Relaxed point defects in Pd3Si (Pnma)

Each is one defect in a periodic cell, named by the atoms that it adds and removes. Nearby atoms may have rearranged, and its site needn't be the most stable one. Unless it was free, the lattice is the bulk crystal's, which may come from another functional.

One Pd vacancy (Pd47Si16), relaxed in r2SCAN:
63
Lattice="0 0 -10.5532 5.8283 7.5489 5.2766 5.8283 -7.5489 -5.2766" pbc="T T T"
Si 5.195 -5.662 -13.291
Pd 4.82 -3.466 -12.238
Pd 7.701 -3.406 -11.481
Si 3.544 -1.902 -10.723
Si 9.366 -1.904 -10.711
Pd 5.798 -1.902 -10.044
Pd 3.963 -4.183 -9.616
Pd 3.959 0.4 -9.628
Pd 9.787 0.391 -9.623
Pd 6.851 -4.198 -8.871
Pd 6.862 0.388 -8.857
Pd 1.023 0.414 -8.834
Pd 2.874 -1.874 -8.436
Pd 8.715 -1.883 -8.42
Si 5.197 -5.662 -8.077
Si 5.218 1.887 -8.074
Si 6.454 -1.893 -7.755
Pd 2.953 1.887 -7.404
Pd 8.755 1.887 -7.426
Pd 4.791 -3.374 -6.988
Pd 4.797 -0.394 -6.986
Pd 10.648 -0.309 -6.962
Pd 4.797 4.168 -6.986
Pd 7.709 -3.374 -6.199
Pd 1.873 -0.368 -6.204
Pd 7.713 -0.388 -6.205
Pd 7.713 4.162 -6.205
Pd 5.862 -5.662 -5.798
Pd 5.864 1.887 -5.779
Si 3.538 -1.87 -5.434
Si 9.373 -1.873 -5.447
Si 2.213 1.887 -5.135
Si 8.136 1.887 -5.123
Pd 5.798 -1.885 -4.76
Pd 5.798 5.659 -4.76
Pd 3.925 0.408 -4.353
Pd 3.925 3.366 -4.353
Pd 3.958 -4.166 -4.347
Pd 9.791 0.409 -4.339
Pd 6.851 -4.188 -3.557
Pd 1.023 0.424 -3.594
Pd 6.87 0.393 -3.564
Pd 6.87 3.381 -3.564
Pd 8.702 -1.9 -3.16
Pd 2.887 -1.891 -3.143
Si 5.201 1.887 -2.83
Si 6.442 -1.916 -2.468
Si 6.442 5.691 -2.468
Pd 2.949 1.887 -2.116
Pd 8.769 1.887 -2.114
Pd 4.799 -0.412 -1.71
Pd 10.62 -0.4 -1.711
Pd 4.799 4.186 -1.71
Pd 1.88 -0.4 -0.922
Pd 7.71 -0.415 -0.931
Pd 7.71 4.189 -0.931
Pd 5.875 1.887 -0.541
Si 2.291 1.887 0.171
Si 8.129 1.887 0.171
Pd 5.798 5.677 0.509
Pd 3.959 3.375 0.925
Pd 6.862 3.387 1.696
Si 6.454 5.668 2.798
